Relaxed structures: P63/mmc WSe2(0001) on Pm-3m SrZrO3(100)

9 cells of WSe2(0001) on 5 of SrZrO3(100), with [1-100] along [011]; the film is strained by +2.5% and −1.4% in the plane and +0.1% along its normal. The learned potential PET-MAD placed the film on the substrate, for up to three pairs of terminations. DFT then relaxed up to 6 Å on each side of the interface, with the rest of the substrate held and the rest of the film rigid, and the same atoms of each slab alone.

The interface (75 O, 72 Se, 25 Sr, 36 W and 25 Zr atoms), relaxed in r2SCAN+rVV10:
233
Lattice="4.1398 4.1398 0 -12.4195 8.2797 0 0 0 57.6" pbc="T T F"
Zr -2.072 2.065 6.558
O 0.002 2.064 6.572
O -6.204 4.136 6.571
O -2.064 4.136 6.571
O 2.075 4.136 6.571
O -8.278 6.204 6.572
Zr -6.212 6.205 6.558
O -4.138 6.204 6.572
Zr -2.072 6.205 6.558
O 0.002 6.204 6.572
O -10.344 8.276 6.571
O -6.204 8.276 6.571
Zr -10.352 10.345 6.558
O -8.278 10.344 6.572
Zr -6.212 10.345 6.558
Sr -4.148 4.134 8.392
Sr -0.008 4.134 8.392
Sr 4.132 4.134 8.392
Sr -8.287 8.274 8.392
Sr -4.148 8.274 8.392
O -2.065 2.068 8.512
O -6.205 6.208 8.512
O -2.065 6.208 8.512
O -10.345 10.348 8.512
O -6.205 10.348 8.512
Zr -2.069 2.069 10.603
O 0.004 2.07 10.598
Zr 2.07 2.069 10.603
O -6.196 4.139 10.6
O -2.056 4.139 10.6
O 2.084 4.139 10.6
O -8.275 6.21 10.598
Zr -6.209 6.209 10.603
O -4.136 6.21 10.598
Zr -2.069 6.209 10.603
O 0.004 6.21 10.598
O -10.336 8.279 10.6
O -6.196 8.279 10.6
O -8.275 10.35 10.598
Zr -6.209 10.349 10.603
Sr 0 0 12.649
O -2.07 2.07 12.649
O 2.07 2.07 12.649
Sr -4.14 4.14 12.649
Sr 0 4.14 12.649
O -6.21 6.21 12.649
O -2.07 6.21 12.649
Sr -8.28 8.28 12.649
Sr -4.14 8.28 12.649
O -6.21 10.35 12.649
Zr -2.07 2.07 14.719
O 0 2.07 14.719
Zr 2.07 2.07 14.719
O -6.21 4.14 14.719
O -2.07 4.14 14.719
O 2.07 4.14 14.719
O -8.28 6.21 14.719
Zr -6.21 6.21 14.719
O -4.14 6.21 14.719
Zr -2.07 6.21 14.719
O 0 6.21 14.719
O -10.35 8.28 14.719
O -6.21 8.28 14.719
O -8.28 10.35 14.719
Zr -6.21 10.35 14.719
Sr 0 0 16.789
O -2.07 2.07 16.789
O 2.07 2.07 16.789
Sr -4.14 4.14 16.789
Sr 0 4.14 16.789
O -6.21 6.21 16.789
O -2.07 6.21 16.789
Sr -8.28 8.28 16.789
Sr -4.14 8.28 16.789
O -6.21 10.35 16.789
Zr -2.07 2.07 18.859
O 0 2.07 18.859
Zr 2.07 2.07 18.859
O -6.21 4.14 18.859
O -2.07 4.14 18.859
O 2.07 4.14 18.859
O -8.28 6.21 18.859
Zr -6.21 6.21 18.859
O -4.14 6.21 18.859
Zr -2.07 6.21 18.859
O 0 6.21 18.859
O -10.35 8.28 18.859
O -6.21 8.28 18.859
O -8.28 10.35 18.859
Zr -6.21 10.35 18.859
Sr 0.028 0.073 20.83
Sr -4.096 8.289 20.833
O -1.925 1.898 20.916
O 1.93 2.015 20.94
Sr 0.07 4.103 20.87
Sr -4.149 4.225 20.862
O -2.219 6.395 20.945
Sr -8.395 8.286 20.869
O -6.094 10.499 20.885
O -6.165 5.969 20.963
O -1.703 4.135 22.726
O -6.607 8.268 22.726
O 0.031 6.62 22.804
O -8.291 10.79 22.756
Zr -6.23 10.339 22.936
Zr -2.079 2.016 23.001
O 1.589 4.119 23.041
O -8.333 5.782 22.98
Zr -2.005 6.228 23.044
O -9.934 8.273 23.015
Zr -6.275 6.174 23.079
O -4.148 6.212 23.09
Zr -10.353 10.332 23.055
O 0.006 1.639 23.184
O -2.072 8.271 23.52
Sr -0.198 4.009 24.818
Sr -3.951 4.118 24.783
Sr -4.311 8.236 24.794
Sr -8.186 8.377 24.83
Sr -8.213 12.155 24.838
O -2.178 2.366 25.001
O -1.957 5.711 25.017
O -6.288 6.73 25.035
O -6.457 10.232 24.972
O -9.965 10.373 25.046
Se 0.845 1.416 27.88
Se -1.452 3.703 27.891
Se 1.776 4.623 27.872
Se -6.97 5.093 27.871
Se -3.764 6.018 27.869
Se -0.539 6.925 27.876
Se -9.278 7.387 27.892
Se -6.047 8.31 27.883
Se -8.358 10.614 27.893
W -1.006 1.856 29.544
W 2.213 2.78 29.545
W -3.305 4.166 29.532
W -0.077 5.08 29.536
W -5.606 6.461 29.538
W -2.387 7.379 29.533
W -11.126 7.844 29.548
W -7.895 8.765 29.544
W -4.68 9.677 29.543
Se 0.843 1.412 31.205
Se -1.456 3.715 31.194
Se 1.763 4.63 31.202
Se -6.971 5.086 31.196
Se -3.755 6.01 31.193
Se -0.534 6.933 31.189
Se -9.27 7.392 31.199
Se -6.05 8.309 31.203
Se -8.354 10.611 31.205
Se -1.024 1.849 34.46
Se 2.196 2.769 34.46
Se -3.324 4.149 34.46
Se -0.104 5.069 34.46
Se -5.623 6.449 34.46
Se -2.404 7.369 34.46
Se -11.143 7.829 34.46
Se -7.923 8.749 34.46
Se -4.703 9.669 34.46
W 0.826 1.398 36.121
W -1.474 3.698 36.121
W 1.745 4.618 36.121
W -6.994 5.078 36.121
W -3.774 5.998 36.121
W -0.554 6.918 36.121
W -9.294 7.378 36.121
W -6.074 8.298 36.121
W -8.374 10.598 36.121
Se -1.023 1.85 37.782
Se 2.197 2.77 37.782
Se -3.323 4.15 37.782
Se -0.103 5.07 37.782
Se -5.623 6.45 37.782
Se -2.403 7.37 37.782
Se -11.143 7.83 37.782
Se -7.923 8.75 37.782
Se -4.703 9.67 37.782
Se 0.826 1.396 41.007
Se -1.474 3.696 41.007
Se 1.745 4.616 41.007
Se -6.994 5.076 41.007
Se -3.774 5.996 41.007
Se -0.554 6.915 41.007
Se -9.294 7.375 41.007
Se -6.074 8.296 41.007
Se -8.374 10.595 41.007
W -1.023 1.848 42.666
W 2.197 2.768 42.666
W -3.323 4.148 42.666
W -0.103 5.068 42.666
W -5.623 6.447 42.666
W -2.403 7.367 42.666
W -11.143 7.827 42.666
W -7.923 8.747 42.666
W -4.703 9.667 42.666
Se 0.826 1.395 44.326
Se -1.474 3.695 44.326
Se 1.746 4.615 44.326
Se -6.994 5.075 44.326
Se -3.774 5.995 44.326
Se -0.554 6.915 44.326
Se -9.293 7.375 44.326
Se -6.074 8.295 44.326
Se -8.374 10.595 44.326
Se -1.043 1.832 47.647
Se 2.177 2.752 47.647
Se -3.343 4.131 47.647
Se -0.123 5.051 47.647
Se -5.642 6.431 47.647
Se -2.423 7.351 47.647
Se -11.162 7.811 47.647
Se -7.942 8.731 47.647
Se -4.723 9.651 47.647
W 0.808 1.382 49.302
W -1.492 3.682 49.302
W 1.728 4.602 49.302
W -7.012 5.062 49.302
W -3.792 5.982 49.302
W -0.572 6.902 49.302
W -9.312 7.362 49.302
W -6.092 8.282 49.302
W -8.392 10.582 49.302
Se -1.039 1.833 50.96
Se 2.181 2.753 50.96
Se -3.339 4.133 50.96
Se -0.119 5.053 50.96
Se -5.639 6.433 50.96
Se -2.419 7.353 50.96
Se -11.159 7.813 50.96
Se -7.939 8.733 50.96
Se -4.719 9.653 50.96

The strained slab of P63/mmc WSe2(0001) alone (72 Se and 36 W atoms), relaxed in r2SCAN+rVV10:
108
Lattice="4.1398 4.1398 0 -12.4195 8.2797 0 0 0 38.4" pbc="T T F"
Se 0.832 1.398 7.65
Se -1.468 3.698 7.65
Se 1.752 4.618 7.65
Se -6.987 5.077 7.651
Se -3.767 5.997 7.65
Se -0.547 6.917 7.65
Se -9.287 7.378 7.651
Se -6.067 8.298 7.651
Se -8.367 10.598 7.651
W -1.017 1.848 9.309
W 2.203 2.768 9.309
W -3.317 4.148 9.309
W -0.097 5.068 9.309
W -5.616 6.448 9.309
W -2.397 7.368 9.309
W -11.136 7.828 9.309
W -7.916 8.748 9.309
W -4.697 9.668 9.309
Se 0.832 1.397 10.969
Se -1.468 3.697 10.969
Se 1.752 4.617 10.969
Se -6.987 5.077 10.969
Se -3.768 5.997 10.969
Se -0.548 6.917 10.969
Se -9.287 7.377 10.969
Se -6.067 8.297 10.969
Se -8.368 10.597 10.969
Se -1.069 1.808 14.267
Se 2.151 2.728 14.267
Se -3.369 4.108 14.267
Se -0.149 5.028 14.267
Se -5.668 6.408 14.267
Se -2.448 7.328 14.267
Se -11.188 7.788 14.267
Se -7.968 8.708 14.267
Se -4.748 9.628 14.267
W 0.781 1.357 15.927
W -1.519 3.657 15.927
W 1.7 4.577 15.927
W -7.039 5.037 15.927
W -3.819 5.957 15.927
W -0.599 6.877 15.927
W -9.339 7.337 15.927
W -6.119 8.257 15.927
W -8.419 10.557 15.927
Se -1.068 1.809 17.588
Se 2.152 2.729 17.588
Se -3.368 4.109 17.588
Se -0.148 5.029 17.588
Se -5.668 6.409 17.588
Se -2.448 7.329 17.588
Se -11.188 7.789 17.588
Se -7.968 8.709 17.588
Se -4.748 9.629 17.588
Se 0.781 1.355 20.813
Se -1.519 3.655 20.813
Se 1.7 4.575 20.813
Se -7.039 5.035 20.813
Se -3.819 5.955 20.813
Se -0.6 6.875 20.813
Se -9.339 7.335 20.813
Se -6.119 8.255 20.813
Se -8.419 10.554 20.813
W -1.068 1.807 22.473
W 2.152 2.727 22.473
W -3.368 4.107 22.473
W -0.148 5.027 22.473
W -5.668 6.407 22.473
W -2.448 7.327 22.473
W -11.188 7.787 22.473
W -7.968 8.706 22.473
W -4.748 9.626 22.473
Se 0.781 1.354 24.132
Se -1.519 3.654 24.132
Se 1.701 4.574 24.132
Se -7.039 5.034 24.132
Se -3.819 5.954 24.132
Se -0.599 6.874 24.132
Se -9.338 7.334 24.132
Se -6.119 8.254 24.132
Se -8.419 10.554 24.132
Se -1.088 1.791 27.453
Se 2.132 2.711 27.453
Se -3.388 4.09 27.453
Se -0.168 5.011 27.453
Se -5.688 6.39 27.453
Se -2.468 7.31 27.453
Se -11.207 7.77 27.453
Se -7.987 8.69 27.453
Se -4.768 9.61 27.453
W 0.763 1.341 29.108
W -1.537 3.641 29.108
W 1.683 4.561 29.108
W -7.057 5.021 29.108
W -3.837 5.941 29.108
W -0.617 6.861 29.108
W -9.357 7.321 29.108
W -6.137 8.241 29.108
W -8.437 10.541 29.108
Se -1.084 1.792 30.766
Se 2.136 2.712 30.766
Se -3.384 4.092 30.766
Se -0.164 5.012 30.766
Se -5.684 6.392 30.766
Se -2.464 7.312 30.766
Se -11.204 7.772 30.766
Se -7.984 8.692 30.766
Se -4.764 9.612 30.766

The interface (75 O, 72 Se, 25 Sr, 36 W and 25 Zr atoms), relaxed in r2SCAN+rVV10:
233
Lattice="4.1398 4.1398 0 -12.4195 8.2797 0 0 0 60.48" pbc="T T F"
O -2.088 2.053 7.914
O 2.052 2.053 7.914
O -6.228 6.193 7.914
O -2.088 6.193 7.914
O -6.228 10.333 7.914
Sr 0.012 0.011 8.225
Sr -4.128 4.151 8.225
Sr 0.012 4.151 8.225
Sr -8.268 8.29 8.225
Sr -4.128 8.29 8.225
Zr -2.071 2.069 9.939
Zr 2.069 2.069 9.939
Zr -6.211 6.209 9.939
Zr -2.071 6.209 9.939
Zr -6.21 10.349 9.939
O -0.002 2.063 9.996
O -2.073 4.137 9.996
O 2.067 4.137 9.996
O -8.282 6.203 9.996
O -4.142 6.203 9.996
O -0.002 6.203 9.996
O -10.353 8.277 9.996
O -6.213 8.277 9.996
O -2.073 8.277 9.996
O -8.282 10.342 9.996
O -2.07 2.069 12.071
O 2.069 2.069 12.071
Sr -4.14 4.137 12.132
Sr 0 4.137 12.132
O -6.21 6.209 12.071
O -2.07 6.209 12.071
Sr -8.28 8.277 12.132
Sr -4.14 8.277 12.132
O -6.21 10.348 12.071
Sr -8.28 12.417 12.132
Zr -2.07 2.07 14.127
O 0 2.07 14.127
Zr 2.07 2.07 14.127
O -6.21 4.14 14.127
O -2.07 4.14 14.127
O 2.07 4.14 14.127
O -8.28 6.21 14.127
Zr -6.21 6.21 14.127
O -4.14 6.21 14.127
Zr -2.07 6.21 14.127
O 0 6.21 14.127
O -10.35 8.28 14.127
O -6.21 8.28 14.127
O -8.28 10.35 14.127
Zr -6.21 10.35 14.127
Sr 0 0 16.197
O -2.07 2.07 16.197
O 2.07 2.07 16.197
Sr -4.14 4.14 16.197
Sr 0 4.14 16.197
O -6.21 6.21 16.197
O -2.07 6.21 16.197
Sr -8.28 8.28 16.197
Sr -4.14 8.28 16.197
O -6.21 10.35 16.197
Zr -2.07 2.07 18.267
O 0 2.07 18.267
Zr 2.07 2.07 18.267
O -6.21 4.14 18.267
O -2.07 4.14 18.267
O 2.07 4.14 18.267
O -8.28 6.21 18.267
Zr -6.21 6.21 18.267
O -4.14 6.21 18.267
Zr -2.07 6.21 18.267
O 0 6.21 18.267
O -10.35 8.28 18.267
O -6.21 8.28 18.267
O -8.28 10.35 18.267
Zr -6.21 10.35 18.267
Sr 0 0 20.337
O -2.07 2.07 20.337
O 2.07 2.07 20.337
Sr -4.14 4.14 20.337
Sr 0 4.14 20.337
O -6.21 6.21 20.337
O -2.07 6.21 20.337
Sr -8.28 8.28 20.337
Sr -4.14 8.28 20.337
O -6.21 10.35 20.337
O -2.524 4.146 22.24
O -8.274 5.77 22.231
O 0.011 2.367 22.289
O -10.143 8.289 22.29
Zr -2.083 2.114 22.379
Zr 2.103 2.113 22.392
O -0.006 5.801 22.404
Zr -6.218 6.204 22.392
Zr -2.07 6.197 22.393
O -6.599 8.264 22.392
Zr -6.17 10.328 22.381
O -5.79 4.124 22.491
O 2.323 4.194 22.536
O -4.151 6.626 22.493
O -8.234 10.51 22.595
O 1.844 1.885 24.427
O -2.032 5.861 24.443
O -6.57 6.245 24.442
O -1.971 2.412 24.467
Sr 0.047 4.145 24.526
Sr -8.27 8.339 24.509
O -5.841 10.438 24.464
Sr -4.084 4.144 24.561
Sr -12.397 8.293 24.552
Sr -4.131 8.329 24.553
O -8.249 10.394 26.146
O 2.117 4.169 26.156
O -4.167 6.231 26.205
O -2.049 8.255 26.202
O 0.014 6.185 26.319
O -6.236 8.294 26.308
Zr -2.042 2.121 26.423
Zr 2.077 2.079 26.379
Zr -6.241 6.216 26.386
Zr -2.065 6.183 26.389
Zr -6.151 10.375 26.416
O 0.021 2.127 26.516
O -10.295 8.3 26.476
O -2.119 4.155 26.751
O -8.264 6.16 26.777
Se -1.196 1.109 29.433
Se -3.487 3.395 29.434
Se -0.264 4.317 29.416
Se -5.793 5.699 29.448
Se -2.558 6.603 29.449
Se -8.078 7.993 29.416
Se -4.861 8.908 29.434
Se -10.383 10.293 29.444
Se -7.147 11.2 29.433
W 0.179 2.478 31.085
W -5.326 3.841 31.096
W -2.105 4.747 31.095
W 1.093 5.683 31.101
W -7.649 6.151 31.094
W -4.416 7.07 31.097
W -9.918 8.436 31.085
W -6.712 9.349 31.101
W -9.006 11.67 31.079
Se -1.181 1.094 32.744
Se -5.789 5.695 32.748
Se -2.561 6.608 32.748
Se -10.379 10.297 32.733
Se -7.162 11.215 32.744
Se -3.485 3.393 32.762
Se -0.263 4.308 32.763
Se -8.087 7.993 32.762
Se -4.864 8.911 32.763
Se 0.17 2.448 35.994
Se -5.35 3.828 35.994
Se -2.13 4.748 35.994
Se 1.09 5.668 35.994
Se -7.65 6.128 35.994
Se -4.43 7.048 35.994
Se -9.95 8.428 35.994
Se -6.73 9.348 35.994
Se -9.03 11.648 35.994
W -1.201 1.077 37.654
W -3.501 3.377 37.654
W -0.281 4.297 37.654
W -5.801 5.677 37.654
W -2.581 6.597 37.654
W -8.101 7.976 37.654
W -4.881 8.896 37.654
W -10.4 10.276 37.654
W -7.181 11.196 37.654
Se 0.17 2.449 39.316
Se -5.349 3.829 39.316
Se -2.13 4.749 39.316
Se 1.09 5.669 39.316
Se -7.649 6.129 39.316
Se -4.43 7.049 39.316
Se -9.949 8.428 39.316
Se -6.729 9.348 39.316
Se -9.029 11.648 39.316
Se -1.201 1.075 42.54
Se -3.501 3.374 42.54
Se -0.281 4.294 42.54
Se -5.801 5.674 42.54
Se -2.581 6.594 42.54
Se -8.101 7.974 42.54
Se -4.881 8.894 42.54
Se -10.4 10.274 42.54
Se -7.18 11.194 42.54
W 0.171 2.446 44.2
W -5.349 3.826 44.2
W -2.129 4.746 44.2
W 1.09 5.666 44.2
W -7.649 6.126 44.2
W -4.429 7.046 44.2
W -9.949 8.426 44.2
W -6.729 9.346 44.2
W -9.029 11.646 44.2
Se -1.2 1.074 45.86
Se -3.5 3.374 45.86
Se -0.28 4.294 45.86
Se -5.8 5.674 45.86
Se -2.58 6.594 45.86
Se -8.1 7.973 45.86
Se -4.88 8.893 45.86
Se -10.4 10.273 45.86
Se -7.18 11.193 45.86
Se 0.151 2.43 49.18
Se -5.369 3.81 49.18
Se -2.149 4.73 49.18
Se 1.071 5.65 49.18
Se -7.669 6.11 49.18
Se -4.449 7.03 49.18
Se -9.969 8.41 49.18
Se -6.749 9.33 49.18
Se -9.049 11.63 49.18
W -1.219 1.061 50.835
W -3.519 3.361 50.835
W -0.299 4.281 50.835
W -5.818 5.661 50.835
W -2.599 6.581 50.835
W -8.118 7.961 50.835
W -4.899 8.881 50.835
W -10.418 10.26 50.835
W -7.198 11.181 50.835
Se 0.154 2.432 52.493
Se -5.365 3.812 52.493
Se -2.145 4.732 52.493
Se 1.074 5.652 52.493
Se -7.665 6.112 52.493
Se -4.445 7.032 52.493
Se -9.965 8.412 52.493
Se -6.745 9.332 52.493
Se -9.045 11.632 52.493
